Relaxed structures: amorphous Zn40Sn31In18Al11 oxide

A learned potential made each cell by melting and quenching, and DFT then relaxed it at 0 K.

A cell of the glass, with its volume free (Al5In7O58Sn12Zn16), relaxed in r2SCAN+rVV10:
98
Lattice="10.6713 0 0 0 10.6713 0 0 0 10.6713" pbc="T T T"
O 5.707 8.959 0.022
O 10.506 9.593 0.071
Zn 9.625 3.614 0.234
O 6.195 6.247 0.247
In 7.451 8.007 0.596
Al 1.084 5.559 0.722
O 1.986 0.223 0.835
O 2.849 5.384 0.765
O 7.023 2.336 0.863
Sn 6.622 4.333 0.924
O 3.359 8.357 0.941
O 0.494 7.125 1.226
Sn 1.43 8.934 1.187
O 10.289 1.989 1.363
Al 4.821 9.281 1.535
O 7.667 10.059 1.511
O 3.089 2.791 1.632
Zn 8.382 1.231 1.731
O 8.466 4.734 1.883
Al 2.93 1.092 2.04
O 4.504 0.264 2.134
O 0.542 4.707 2.172
O 8.502 7.532 2.374
Sn 3.295 4.536 2.649
O 5.323 4.709 2.558
O 5.838 8.31 2.696
Sn 9.963 6.204 2.807
Zn 0.636 2.715 3.113
O 1.52 9.206 3.086
Sn 7.723 9.21 3.324
O 7.319 2.146 3.392
O 3.358 6.42 3.408
O 1.966 1.187 3.501
Zn 5.647 1.185 3.503
Zn 8.201 3.893 3.65
O 9.26 10.51 3.702
In 5.383 6.57 3.826
O 2.204 3.79 4.093
O 0.151 7.331 4.243
Zn 10.582 9.291 4.211
O 9.854 2.825 4.398
O 3.596 9.316 4.533
O 6.61 10.393 4.538
O 9.36 5.365 4.581
In 2.173 7.681 4.565
O 6.953 5.588 4.715
In 8.459 1.322 4.943
O 8.161 8.261 5.039
Sn 2.515 0.28 5.164
O 4.532 1.102 5.216
Al 8.301 6.544 5.378
Sn 5.146 9.627 5.747
Zn 10.264 4.059 5.823
O 4.415 4.944 5.804
O 5.362 7.611 5.789
O 1.027 9.708 5.797
In 2.828 3.545 6.031
Zn 6.252 4.308 5.966
O 7.151 2.664 6.16
O 1.895 1.665 6.503
O 2.503 7.135 6.597
O 9.293 1.184 6.806
O 1.155 4.502 6.75
Zn 5.667 1.569 6.865
Zn 8.022 8.925 6.969
O 8.44 6.907 7.086
O 3.51 10.178 7.095
Sn 4.369 6.474 7.171
Zn 0.009 10.622 7.216
O 6.359 9.99 7.314
O 9.026 4.282 7.464
O 4.104 2.703 7.568
O 6.169 5.412 7.846
Zn 2.27 8.748 7.818
Sn 8.405 2.461 8.043
O 9.445 9.404 8.099
Sn 2.901 1.181 8.3
In 1.326 5.744 8.294
O 6.558 2.056 8.61
Zn 5.328 3.821 8.606
Sn 8.093 5.736 8.61
O 4.272 7.947 8.589
O 1.32 10.617 8.719
O 3.424 5.437 8.753
Zn 5.247 9.649 8.938
O 0.999 7.692 8.973
Al 10.112 8.461 9.376
O 4.341 0.581 9.591
O 9.602 1.98 9.551
O 1.876 2.374 9.601
O 8.782 7.299 9.802
O 7.954 4.28 9.925
O 0.324 4.91 9.99
Sn 0.469 0.989 10.373
Zn 5.698 1.641 10.399
Zn 3.085 3.557 10.447
In 4.231 6.801 10.381
O 5.015 3.67 10.461

A cell of the glass, with its volume free (Al4In8O60Sn13Zn16), relaxed in r2SCAN+rVV10:
101
Lattice="10.8165 0 0 0 10.8165 0 0 0 10.8165" pbc="T T T"
O 5.621 9.962 0.003
Sn 3.005 2.875 0.211
O 4.951 7.349 0.177
Zn 0.337 6 0.302
O 8.122 7.057 0.439
O 4.934 3.485 0.478
Zn 6.328 6.12 0.626
Zn 8.586 4.988 0.963
O 7.274 1.509 1.199
Zn 2.961 6.001 1.444
O 2.87 1.389 1.539
O 2.235 4.197 1.481
O 2.498 9.295 1.635
In 8.915 8.613 1.671
In 5.097 8.748 1.768
Sn 1.218 0.255 1.86
O 10.736 1.819 1.917
O 1.101 6.641 2.047
O 7.001 4.94 2.056
In 6.111 3.055 2.162
Zn 8.894 1.306 2.255
Zn 0.606 3.541 2.384
O 10.609 9.699 2.392
O 3.971 7.075 2.723
O 9.765 4.684 2.783
O 6.974 8.341 2.814
Zn 3.855 1.069 3.247
Zn 2.315 8.245 3.222
O 4.919 10.244 3.179
O 9.33 7.316 3.273
O 7.698 2.638 3.593
O 4.658 2.817 3.747
Sn 0.136 6.176 3.724
O 1.995 0.401 3.781
O 8.822 0.251 3.884
Al 8.566 4.135 3.965
O 1.246 4.458 4.181
Sn 7.669 7.258 4.397
Zn 3.033 3.75 4.453
O 0.927 7.847 4.501
In 10.216 9.586 4.478
Zn 4.297 6.633 4.574
O 7.457 5.263 4.784
Al 8.458 1.566 5.024
Sn 5.071 9.547 5.03
O 9.541 3.104 5.12
O 3.432 8.427 5.065
O 4.147 5.006 5.447
O 5.945 7.589 5.416
O 10.198 5.762 5.603
O 4.086 0.439 5.67
In 5.841 3.859 5.71
O 8.87 8.336 5.701
Sn 2.037 0.577 5.787
O 1.817 2.564 5.834
O 6.595 10.345 5.943
O 0.746 9.958 6.006
Sn 0.239 4.003 6.099
O 7.087 2.19 6.177
Zn 1.888 8.337 6.214
O 9.259 0.729 6.404
Zn 8.356 9.825 6.944
Zn 10.257 7.274 6.962
Sn 5.704 0.9 7.196
O 4.714 2.688 7.283
Zn 6.045 6.742 7.287
O 1.608 4.603 7.411
O 6.456 4.847 7.538
O 1.227 7.511 7.725
O 2.085 0.743 7.801
In 8.53 1.917 7.901
In 2.664 2.846 7.959
O 9.825 3.629 7.986
O 4.318 7.251 8.008
O 4.646 10.314 8.164
O 7.327 0.059 8.372
In 2.604 6.148 8.442
O 9.265 6.512 8.407
O 9.669 9.292 8.353
Zn 8.265 4.965 8.465
O 6.841 8.035 8.616
Al 3.159 0.086 9.019
O 6.645 2.181 9.126
O 3.656 4.408 9.222
Sn 5.571 3.838 9.268
Sn 5.021 8.6 9.349
Sn 8.693 8.018 9.548
Zn 10.19 10.664 9.612
O 3.746 1.605 9.656
Al 10.494 3.157 9.683
O 3.055 9.253 9.651
O 9.509 1.664 9.756
O 1.386 2.895 9.754
O 7.114 4.838 10.072
Sn 7.068 0.47 10.357
O 2.135 6.649 10.469
O 0.979 10.57 10.652
O 10.1 4.473 10.765
O 10.493 7.906 10.795
Sn 1.563 8.6 10.787
O 8.511 9.879 10.804

A cell of the glass, with its volume free (Al5In7O61Sn13Zn17), relaxed in r2SCAN+rVV10:
103
Lattice="10.8732 0 0 0 10.8732 0 0 0 10.8732" pbc="T T T"
O 9.48 0.727 0.018
Sn 5.809 9.81 0.078
In 2.572 8.462 0.236
O 3.88 10.123 0.188
O 7.406 2.648 0.483
O 5.767 5.71 0.794
O 0.267 6.667 0.924
O 10.063 3.393 1.066
O 4.652 2.72 1.22
O 3.199 6.543 1.157
O 9.817 9.217 1.201
Al 8.848 10.725 1.393
O 7.193 10.176 1.455
Zn 3.078 1.68 1.706
Zn 1.766 5.217 1.675
O 8.028 7.151 1.763
O 1.011 0.837 1.88
O 5.253 8.659 2.039
O 2.275 8.961 2.185
Sn 4.83 6.679 2.291
Sn 9.96 7.458 2.256
Zn 8.543 2.784 2.363
Zn 0.293 2.593 2.55
O 2.143 3.347 2.555
Zn 5.397 3.484 2.714
O 9.083 0.84 2.809
Zn 7.129 8.697 2.827
Zn 0.908 10.131 2.98
O 4.072 0.607 3.091
Zn 7.743 5.664 3.109
O 7.189 3.885 3.262
Sn 3.853 9.525 3.323
O 4.415 5.088 3.404
O 1.413 5.624 3.699
O 10.856 8.517 3.69
O 9.922 3.353 3.836
O 6.347 6.844 3.831
O 9.42 6.293 3.937
O 3.834 7.516 4.042
Sn 2.816 4.101 4.329
O 4.503 2.96 4.538
Zn 8.504 0.464 4.596
O 7.944 9.213 4.56
O 2.219 9.663 4.577
In 1.797 7.499 4.706
O 6.855 1.474 4.812
Sn 10.63 4.827 4.941
O 5.223 9.938 4.881
Sn 4.875 1.087 5.024
Zn 6.855 3.352 5.122
Sn 5.085 6.223 5.314
In 9.676 8.085 5.437
O 1.262 3.497 5.486
Al 6.545 9.104 5.709
O 3.085 0.922 5.873
O 3.481 5.204 5.942
O 0.299 6.53 6.021
O 9.508 0.896 6.233
O 6.168 4.705 6.261
O 0.238 9.368 6.32
O 9.331 4.445 6.522
O 5.653 7.767 6.451
Sn 2.334 10.054 6.589
O 2.66 8.009 6.677
Zn 1.841 2.165 6.753
Zn 9.187 2.617 6.921
O 8.359 7.7 6.989
O 5.475 1.968 7.078
O 7.094 10.074 7.066
Al 10.435 10.684 7.261
O 1.153 0.52 7.639
Sn 4.72 3.956 7.584
Zn 1.454 7.054 7.834
O 2.917 3.205 7.952
In 9.05 5.982 8.012
O 3.858 10.062 8.003
In 4.392 7.974 8.191
Sn 6.64 0.809 8.258
O 4.619 5.865 8.282
Al 8.007 8.972 8.322
O 8.122 2.126 8.504
O 9.58 9.799 8.505
O 10.824 6.755 8.922
O 0.081 2.283 9.432
O 2.737 7.342 9.4
Zn 3.566 0.401 9.465
O 7.17 10.106 9.487
Zn 1.898 3.145 9.555
O 5.193 3.764 9.562
O 9.171 4.674 9.619
O 8.304 7.596 9.551
O 5.477 1.052 9.922
O 5.521 8.021 10.053
In 10.248 8.464 10.058
O 1.054 9.709 10.219
Sn 9.091 2.744 10.259
In 3.972 5.535 10.253
Zn 0.01 5.262 10.397
O 2.462 1.532 10.551
O 1.92 4.715 10.598
Sn 0.622 0.726 10.712
Al 5.744 2.627 10.769
Zn 7.047 6.851 10.791

A cell of the glass, with its volume free (Al4In8O61Sn13Zn17), relaxed in r2SCAN+rVV10:
103
Lattice="10.872 0 0 0 10.872 0 0 0 10.872" pbc="T T T"
O 6.756 6.171 0.095
Sn 9.282 9.76 0.171
Sn 9.005 2.204 0.264
Al 8.488 5.777 0.338
O 2.504 7.7 0.292
O 8.287 4.042 0.366
Zn 6.225 4.208 0.407
O 3.304 3.749 0.512
O 7.196 1.476 0.72
Zn 3.606 10.769 0.718
O 0.98 5.461 0.897
O 1.561 10.782 1.033
Sn 5.959 7.868 1.057
O 7.744 8.879 1.111
O 10.676 2.942 1.202
O 10.463 8.531 1.256
O 4.714 9.392 1.482
O 9.512 0.408 1.712
Sn 2.709 6.262 1.692
O 4.684 6.462 1.837
O 9 6.108 1.954
O 5.736 3.634 2.143
Zn 1.232 9.164 2.113
Zn 10.343 4.748 2.168
In 0.53 1.233 2.345
O 4.072 0.993 2.414
Sn 3.85 3.107 2.374
Zn 6.955 2.268 2.668
Zn 8.589 7.747 2.859
O 1.765 7.525 2.953
O 3.007 4.861 3.131
O 6.432 8.029 3.144
In 5.726 10.116 3.087
O 1.974 2.396 3.288
Zn 8.871 10.823 3.488
O 7.091 0.64 3.773
O 8.178 3.279 3.799
Zn 5.191 6.535 3.821
O 1.581 10.417 3.852
O 10.618 4.45 4.048
O 9.259 9.103 4.135
Sn 3.193 0.877 4.254
O 10.336 1.105 4.385
O 4.296 2.629 4.385
Zn 7.529 4.965 4.622
In 1.756 4.175 4.674
O 8.41 6.712 4.766
In 2.111 7.842 4.928
O 4.719 10.611 4.88
O 5.669 5.086 5.024
O 4.107 7.561 5.048
Sn 9.623 2.881 5.139
Zn 10.142 5.904 5.45
Al 4.807 3.704 5.67
O 1.295 6.059 5.713
Zn 6.715 0.871 5.759
Sn 0.557 10.803 5.783
Sn 8.502 8.462 5.903
Zn 4.974 8.967 5.898
O 2.259 1.064 6.005
O 0.522 3.13 6.128
O 3.163 4.067 6.343
O 8.797 4.364 6.291
O 6.928 9.747 6.275
O 1.486 9.134 6.373
O 6.025 2.688 6.493
O 8.539 1.689 6.55
O 9.777 9.988 6.72
O 9.865 7.284 6.908
Sn 1.79 2.49 7.552
Sn 7.598 3.245 7.586
In 2.269 5.628 7.585
O 7.224 7.608 7.716
O 4.571 9.274 7.731
Zn 0.219 8.549 7.781
O 0.562 0.841 7.879
Zn 9.199 0.501 8.155
O 3.619 2.14 8.224
Zn 8.841 6.344 8.201
Zn 4.116 0.287 8.317
Sn 6.532 9.4 8.447
O 7.495 4.978 8.51
O 4.012 6.27 8.527
O 6.086 0.48 8.587
O 1.481 7.258 8.634
O 1.379 4.124 8.707
In 5.968 6.256 8.895
O 8.022 2.121 9.202
In 3.368 8.178 9.247
O 8.285 9.89 9.269
O 2.876 10.188 9.549
O 0.056 9.296 9.637
O 5.535 3.294 9.725
Sn 1.109 0.189 9.85
O 5.534 8.239 9.922
Al 6.273 1.606 10.009
Al 3.778 2.603 10.002
O 9.509 6.495 9.991
O 10.027 0.768 10.147
O 1.932 1.993 10.113
O 4.624 1.187 10.632
In 0.474 7.278 10.577
Zn 1.287 3.77 10.728

A cell of the glass, with its volume free (Al5In7O60Sn13Zn16), relaxed in r2SCAN+rVV10:
101
Lattice="10.6614 0 0 0 10.6614 0 0 0 10.6614" pbc="T T T"
O 0.019 1.592 0.314
Zn 10.224 4.428 0.296
O 0.335 6.174 0.335
Al 9.422 0.117 0.546
O 5.858 3.69 0.621
O 0.287 9.602 0.574
O 3.782 6.686 0.752
O 8.249 9.181 0.753
O 8.03 1.315 0.903
O 2.978 3.277 0.924
O 5.012 1.027 0.988
Al 4.603 2.728 1.35
O 7.144 6.825 1.266
Zn 1.412 2.276 1.431
In 1.805 6.937 1.506
Zn 6.725 0.098 1.673
Zn 6.626 4.944 1.884
Zn 5.137 7.465 1.88
Zn 3.724 10.228 1.91
O 10.616 3.651 2.061
O 5.475 9.276 2.32
O 9.686 0.211 2.373
Sn 8.389 7.824 2.543
O 2.397 8.716 2.546
O 2.068 0.834 2.617
In 9.054 2.205 2.585
Sn 0.677 9.834 2.697
O 10.382 7.889 2.75
O 7.542 3.58 2.974
O 5.056 5.789 2.977
O 4.539 2.781 3.158
O 1.625 5.685 3.156
O 6.594 0.84 3.504
Al 0.58 4.077 3.714
Zn 3.356 4.932 3.739
O 7.641 9.18 3.741
O 7.786 6.386 3.897
Al 5.95 9.887 4.104
O 4.148 10.542 4.126
O 2.162 3.369 4.179
Sn 3.137 1.624 4.251
Sn 6.296 2.659 4.256
O 10.124 2.619 4.386
Zn 0.537 6.925 4.473
Zn 3.285 8.846 4.47
O 0.264 10.076 4.622
Sn 5.887 6.264 4.759
O 5.196 8.228 4.86
Zn 8.928 9.62 5.026
O 10.625 5.079 5.055
O 6.151 4.358 5.32
O 3.946 5.689 5.548
O 1.975 7.977 5.452
Zn 0.032 1.146 5.609
O 9.743 7.865 5.623
O 7.539 2.092 5.73
Zn 8.721 6.309 5.718
O 2.04 0.916 5.791
Zn 8.912 3.357 5.844
O 4.59 2.149 5.94
O 6.465 10.186 5.93
Zn 0.548 8.96 6.316
O 6.795 6.774 6.541
O 9.34 10.638 6.589
Zn 2.854 6.808 6.739
In 4.638 4.227 6.931
In 0.697 4.348 6.943
Sn 5.961 8.575 6.928
O 8.915 4.905 7.048
In 6.314 1.304 7.149
O 10.327 2.522 7.129
O 2.595 3.424 7.292
Sn 3.022 1.417 7.425
O 1.15 6.237 7.451
O 4.259 7.881 7.639
O 4.396 10.575 7.757
O 6.294 3.642 8.105
Al 9.099 9.844 8.079
O 0.004 8.929 8.325
O 7.579 8.932 8.277
O 1.373 0.785 8.544
Sn 7.621 5.064 8.568
O 3.722 5.408 8.637
O 3.923 2.068 9.131
Sn 10.332 2.099 9.08
In 0.207 6.913 9.093
O 6.569 0.967 9.16
O 9.284 0.346 9.363
O 0.747 3.838 9.361
O 6.194 6.395 9.352
O 8.775 6.6 9.365
Sn 4.184 7.167 9.523
In 2.844 3.828 9.589
O 2.174 7.895 9.58
Sn 1.464 9.775 9.666
Sn 4.797 0.228 9.756
O 8.718 3.636 9.752
Sn 7.333 7.917 10.088
O 5.433 8.839 10.073
Zn 7.085 2.512 10.292
O 3.097 10.295 10.648

A cell of the glass, with its volume free (Al4In8O61Sn13Zn17), relaxed in r2SCAN+rVV10:
103
Lattice="10.9398 0 0 0 10.9398 0 0 0 10.9398" pbc="T T T"
In 2.234 10.835 0.074
Zn 10.82 5.728 0.23
Al 2.263 3.865 0.445
O 2.873 5.566 0.591
O 7.199 5.879 0.636
O 9.553 9.264 0.555
Sn 5.058 2.03 0.741
Zn 10.561 2.213 0.717
Zn 8.278 7.705 0.683
O 6.643 0.697 0.825
O 1.46 1.638 0.927
O 3.817 8.494 0.906
Sn 8.084 4.067 1.301
O 1.1 7.415 1.382
O 8.9 2.223 1.644
O 6.049 3.505 1.618
Zn 5.698 8.767 1.614
O 9.939 4.899 1.782
O 1.446 10.107 1.862
Zn 5.876 5.677 2.1
Sn 10.723 8.933 2.131
O 2.07 3.702 2.232
Sn 7.972 0.556 2.372
O 3.857 1.74 2.414
Zn 2.726 8.863 2.424
Al 2.053 1.906 2.554
O 9.25 7.564 2.587
In 2.211 5.828 2.661
O 7.08 9.762 2.717
O 9.805 10.727 2.857
O 6.063 7.437 2.987
O 7.718 4.803 3.179
O 4.264 5.389 3.256
Zn 4.061 3.453 3.385
Sn 9.535 5.76 3.688
Zn 7.784 8.359 3.815
O 7.232 1.541 3.945
O 0.595 6.254 3.914
O 2.794 7.677 3.853
O 1.335 1.193 3.995
O 0.394 9.081 4.22
Zn 6.899 3.472 4.285
In 4.739 7.189 4.52
Sn 10.657 0.003 4.712
O 2.621 3.683 4.913
O 5.153 3.116 5.035
O 10.246 4.345 5.02
O 8.349 6.93 5.003
O 9.53 1.623 5.056
Sn 1.307 7.616 5.306
Al 7.867 0.693 5.473
O 8.911 10.14 5.568
Zn 5.228 1.324 5.712
O 6.325 10.782 5.69
In 1.978 1.912 5.879
O 7.552 4.335 5.943
O 4.406 8.485 6.016
Sn 4.029 4.498 6.115
Zn 0.898 4.893 6.117
O 5.454 5.923 6.059
Sn 9.142 3.211 6.219
O 2.697 6.085 6.176
O 0.644 0.345 6.525
O 0.041 6.677 6.531
Sn 7.387 6.217 6.668
O 3.669 1.131 6.803
O 7.699 1.817 6.86
O 1.93 8.696 6.909
Zn 5.724 9.49 6.871
O 1.342 3.351 7.233
Zn 3.485 7.559 7.417
O 7.185 8.114 7.443
Zn 8.532 9.524 7.371
O 4.186 3.832 7.955
O 8.752 5.741 8.026
Sn 1.193 10.094 8.045
O 9.639 3.169 8.086
O 10.279 9.27 8.373
In 10.37 7.061 8.467
In 3.929 1.865 8.722
O 5.071 9.59 8.686
In 0.467 2.583 8.914
O 6.341 5.868 8.929
O 1.878 0.88 9.019
In 8.076 2.02 8.975
O 7.905 10.734 8.986
O 3.879 6.953 9.205
Zn 5.845 7.768 9.209
Zn 4.591 5.095 9.327
O 5.946 1.732 9.486
Al 7.921 5.524 9.692
O 0.995 6.451 9.661
O 1.842 9.216 9.779
O 10.027 1.283 9.965
Zn 9.577 10.34 9.996
Sn 6.14 10.585 10.012
O 8.114 3.805 10.226
O 9.256 6.618 10.282
O 3.702 3.168 10.552
O 0.659 3.793 10.626
Sn 2.473 7.398 10.63
O 4.211 0.416 10.731
O 6.63 8.732 10.819
